Relaxed surfaces of MnF6K5ZrNbO5 (P-421m)

Miller indices refer to the conventional cell with roughly a = 5.7 Å, c = 17.6 Å. A slab's termination, or an adsorbate's site, needn't be the most stable one. Unless it was free, the lattice is the bulk crystal's, which may come from another functional.

A (001) slab (12 F, 10 K, 2 Mn, 2 Nb, 10 O and 2 Zr atoms), relaxed in r2SCAN+rVV10 with the first 14 atoms held:
38
Lattice="5.7119 0 0 0 5.7119 0 0 0 30.6827" pbc="T T F"
Nb 0 2.856 13.916
Zr 2.856 0 13.988
O 1.388 1.468 14.099
O 4.324 1.468 14.099
O 1.388 4.244 14.099
O 4.324 4.244 14.099
K 0 0 16.014
K 2.856 2.856 16.014
F 2.856 0 16.144
F 0 2.856 16.099
F 0 0 18.626
F 2.856 2.856 18.626
K 2.856 0 18.739
K 0 2.856 18.699
F 2.856 0 7.845
F 0 2.856 7.791
K 0 0 7.928
K 2.856 2.856 7.928
O 1.468 1.388 9.824
O 4.244 1.388 9.824
O 1.468 4.324 9.824
O 4.244 4.324 9.824
Zr 0 2.856 9.933
Nb 2.856 0 10.004
O 2.856 0 11.915
K 0 0 11.967
O 0 2.856 12.009
K 2.856 2.856 11.967
Mn 0 0 20.765
F 4.022 1.166 20.773
F 1.166 1.69 20.753
Mn 2.856 2.856 20.765
F 4.546 4.022 20.753
F 1.689 4.545 20.773
K 2.856 0 22.804
K 0 2.856 22.789
F 0 0 22.883
F 2.856 2.856 22.883

A (100) slab (24 F, 20 K, 4 Mn, 4 Nb, 20 O and 4 Zr atoms), relaxed in r2SCAN+rVV10:
76
Lattice="5.7119 0 0 0 17.604 0 0 0 27.0645" pbc="T T F"
O 0.833 6.48 7.959
F 4.564 0.018 8.089
O 1.53 10.958 8.087
K 2.784 8.695 8.498
K 2.638 4.656 9.093
Mn 2.944 0.008 9.195
K 2.857 12.946 9.208
K 5.644 15.57 9.24
K 5.6 2.069 9.305
F 2.748 2.078 9.354
O 5.657 8.769 9.379
Zr 0.26 10.827 9.432
F 5.576 12.949 9.392
F 2.778 15.543 9.358
Nb 0.033 6.853 9.506
F 5.543 4.644 9.644
O 3.916 6.697 10.192
F 1.206 0.001 10.307
O 4.067 10.958 10.57
F 4.087 0.007 10.909
O 1.244 6.68 10.886
O 1.372 10.985 11.03
K 2.912 2.013 12.095
F 0.068 2.087 12.12
F 2.931 4.629 12.064
Zr 3.015 6.786 12.067
O 2.961 8.854 12.129
Nb 3.031 10.754 12.112
F 0.062 15.492 12.096
K 2.91 15.584 12.098
Mn 0.081 17.594 12.07
K 0.133 4.628 12.232
K 0.16 8.855 12.214
K 0.083 12.936 12.194
F 2.949 12.959 12.16
F 1.724 -0.001 13.307
O 4.541 6.681 13.337
O 4.456 10.937 13.408
O 1.6 6.669 13.658
O 1.685 10.924 13.729
F 4.58 0.003 13.76
K 2.988 12.978 14.835
F 0.093 4.646 14.906
K 2.939 4.67 14.873
O 0.104 8.751 14.938
K 3.016 8.751 14.852
F 2.924 15.518 14.947
Mn 2.937 0.011 14.997
K 0.054 2.021 14.969
F 2.918 2.113 14.971
Nb 0.176 6.851 14.955
Zr 0.159 10.819 14.999
F 0.076 12.976 15.003
K 0.056 15.593 14.972
O 4.228 6.62 16.037
O 4.1 10.926 16.18
F 1.231 17.599 16.158
O 1.211 6.648 16.496
F 4.062 0 16.759
O 1.06 10.909 16.874
F 2.687 12.961 17.423
Zr 3.116 6.779 17.634
Nb 2.889 10.753 17.561
F 5.634 2.063 17.708
F 2.72 4.657 17.674
O 2.801 8.837 17.688
F 5.604 15.528 17.712
K 2.788 2.036 17.826
K 2.744 15.537 17.761
K 0.001 4.66 17.858
Mn 0.088 17.597 17.872
K 5.494 12.95 17.973
K 5.64 8.911 18.57
O 4.386 6.648 18.979
F 1.708 17.587 18.978
O 3.69 11.125 19.107

A (111) slab (36 F, 30 K, 6 Mn, 6 Nb, 30 O and 6 Zr atoms), relaxed in r2SCAN+rVV10 with the first 42 atoms held:
114
Lattice="8.0779 0 0 4.039 18.0614 0 0 0 27.379" pbc="T T F"
O 2.019 4.702 11.645
K 6.058 13.791 11.717
K 10.097 13.83 11.726
O 6.058 4.677 11.756
K 4.039 6.773 12.178
K 8.078 6.773 12.178
F 4.407 15.789 12.175
F 7.71 15.789 12.175
O 6.058 8.868 12.601
K 6.058 17.777 12.631
K 10.097 17.816 12.64
O 2.019 8.843 12.712
K 4.039 10.722 13.085
K 8.078 10.722 13.085
F 2.019 2.245 13.212
F 6.058 2.289 13.222
O 4.096 4.238 13.669
O 8.021 4.238 13.669
Zr 2.019 4.346 13.694
Nb 6.058 4.417 13.71
F 4.039 13.267 13.669
F 8.078 13.267 13.669
F 10.097 15.448 13.792
O 6.058 6.276 14.136
Mn 4.039 15.352 14.147
Mn 8.078 15.352 14.147
O 2.019 6.366 14.157
F 6.058 15.284 14.508
Nb 2.019 8.225 14.584
Zr 6.058 8.296 14.6
O 3.982 8.404 14.625
O 8.135 8.404 14.625
F 4.039 17.436 14.625
F 8.078 17.436 14.625
F 6.058 10.397 15.082
F 10.097 10.353 15.072
K 4.039 1.92 15.209
K 8.078 1.92 15.209
O 6.058 3.799 15.582
O 2.019 3.774 15.693
K 6.058 12.927 15.662
K 10.097 12.887 15.653
O 2.019 5.89 7.824
K 10.098 15.123 7.973
K 3.898 7.826 8.161
K 8.219 7.826 8.161
F 8.338 16.991 8.224
F 11.857 16.991 8.224
K 2.02 0.513 8.749
O 10.097 9.786 8.71
O 6.058 9.782 8.79
K 6.058 0.629 9.006
K 4.045 11.549 9.23
K 8.072 11.549 9.229
F 2.019 3.216 9.303
F 6.058 3.128 9.396
Nb 2.02 5.337 9.522
O 4.057 5.191 9.56
O 8.06 5.19 9.56
F 3.784 14.166 9.737
F 8.333 14.166 9.737
Zr 6.058 5.177 9.866
O 6.058 7.228 10.047
F 6.058 16.23 9.952
Mn 4.062 16.243 10.13
Mn 8.055 16.243 10.13
O 2.019 7.157 10.221
Nb 6.058 9.119 10.505
Zr 10.097 9.188 10.543
F 10.097 16.312 10.498
O 4.113 9.288 10.718
O 8.004 9.288 10.718
F 0.064 0.268 10.782
F 3.975 0.268 10.782
F 6.058 11.292 11.13
K 3.919 2.862 11.173
K 8.198 2.862 11.172
F 10.097 11.308 11.212
K 3.958 5.804 16.085
K 8.159 5.804 16.085
F 3.688 14.843 16.149
F 8.428 14.843 16.149
K 6.058 16.845 16.53
K 10.097 16.92 16.489
O 6.059 7.84 16.693
O 2.019 7.909 16.663
F 2.019 1.313 17.036
K 4.05 9.896 17.111
K 8.066 9.895 17.11
Zr 6.058 3.563 17.507
F 6.059 1.397 17.638
O 4.046 3.292 17.636
O 8.071 3.293 17.636
F 3.805 12.492 17.734
F 8.309 12.492 17.733
Nb 2.019 3.498 17.76
F 6.057 14.393 18.012
Mn 3.988 14.511 18.133
Mn 8.126 14.512 18.133
O 2.019 5.383 18.165
O 6.058 5.463 18.198
F 4.046 16.517 18.331
F 8.068 16.517 18.331
Nb 6.058 7.358 18.444
Zr 2.019 7.364 18.498
O 4.133 7.417 18.825
O 7.983 7.416 18.826
F 10.096 14.383 18.864
K 3.863 0.918 18.964
K 8.255 0.918 18.964
F 6.058 9.32 18.966
F 10.097 9.415 19.038
O 2.02 2.638 19.349
K 10.095 11.877 19.501

A (110) slab (36 F, 30 K, 6 Mn, 6 Nb, 30 O and 6 Zr atoms), relaxed in r2SCAN+rVV10 with the first 38 atoms held:
114
Lattice="8.0779 0 0 0 17.604 0 0 0 26.025" pbc="T T F"
F 2.019 0.015 11.819
O 2.019 6.665 12.13
O 6.058 10.939 12.13
Mn 0 0 12.187
Mn 4.039 0 12.187
F 0 2.139 12.187
F 4.039 2.139 12.187
K 0 4.75 12.187
K 4.039 4.75 12.187
O 6.058 6.665 12.244
K 0 8.802 12.187
K 4.039 8.802 12.187
O 2.019 10.939 12.244
K 0 12.854 12.187
K 4.039 12.854 12.187
F 0 15.465 12.187
F 4.039 15.465 12.187
F 6.058 0.015 12.554
K 2.019 2.025 14.206
K 6.058 2.065 14.206
F 2.019 4.62 14.206
F 6.058 4.665 14.206
O 4.096 6.665 14.206
O 8.021 6.665 14.206
Zr 2.019 6.776 14.206
Nb 6.058 6.848 14.206
O 2.019 8.848 14.206
O 6.058 8.756 14.206
Nb 2.019 10.756 14.206
Zr 6.058 10.828 14.206
O 0.057 10.939 14.206
O 3.982 10.939 14.206
F 2.019 12.939 14.206
F 6.058 12.984 14.206
K 2.019 15.539 14.206
K 6.058 15.579 14.206
F 0.368 17.589 14.206
F 3.671 17.589 14.206
F 6.058 0.001 7.738
K 0.001 8.802 7.951
K 4.039 8.802 7.951
Mn 4.068 -0.001 8.104
Mn 8.048 -0.001 8.104
K 0.02 4.751 8.146
K 4.019 4.751 8.146
O 6.059 6.616 8.064
O 2.02 10.986 8.064
K 4.055 12.853 8.145
K 8.061 12.853 8.145
F 2.019 0.003 8.161
O 2.019 6.625 8.175
O 6.058 10.978 8.174
F 0.003 2.04 8.288
F 4.036 2.04 8.288
F 0.003 15.562 8.282
F 4.036 15.562 8.282
K 2.019 2.014 10.022
K 6.058 2.02 10.024
Nb 2.02 6.849 9.993
Zr 6.059 6.773 9.952
Zr 2.02 10.833 9.952
Nb 6.059 10.755 9.992
K 2.019 15.617 10.021
K 6.058 15.56 10.023
O 2.02 8.756 10.088
O 6.059 8.849 10.089
F 2.02 4.611 10.153
F 6.058 4.585 10.209
O 0.065 6.628 10.181
O 3.974 6.628 10.181
O 4.104 10.976 10.181
O 8.013 10.976 10.181
F 2.019 13.024 10.203
F 6.058 12.987 10.154
F 4.327 17.597 10.169
F 7.789 17.597 10.169
F 6.058 17.599 16.062
K 4.063 4.733 16.217
K 8.055 4.733 16.217
K 0 8.802 16.194
K 4.041 8.804 16.194
K 0.021 12.873 16.219
K 4.019 12.873 16.219
Mn 4.025 -0.002 16.257
F 4.049 2.146 16.343
F 8.067 2.146 16.343
F 0.014 15.458 16.341
F 4.024 15.459 16.342
Mn 0.014 17.602 16.257
O 6.06 6.739 16.359
O 2.019 6.791 16.398
O 6.058 10.811 16.397
O 2.021 10.867 16.359
F 2.019 0.033 16.54
K 6.058 1.927 18.119
K 2.019 2.063 18.135
K 6.058 15.62 18.095
F 2.019 4.74 18.212
Nb 2.02 6.861 18.209
Nb 6.059 10.746 18.209
F 6.057 12.863 18.208
K 2.019 15.624 18.169
F 6.058 4.675 18.287
Zr 6.06 6.785 18.254
Zr 2.021 10.819 18.253
F 2.019 12.93 18.293
O 2.02 8.751 18.417
O 6.06 8.854 18.418
F 4.181 17.588 18.369
F 7.936 17.588 18.369
O 0.096 6.678 18.574
O 3.944 6.679 18.571
O 4.134 10.925 18.573
O 7.983 10.926 18.571
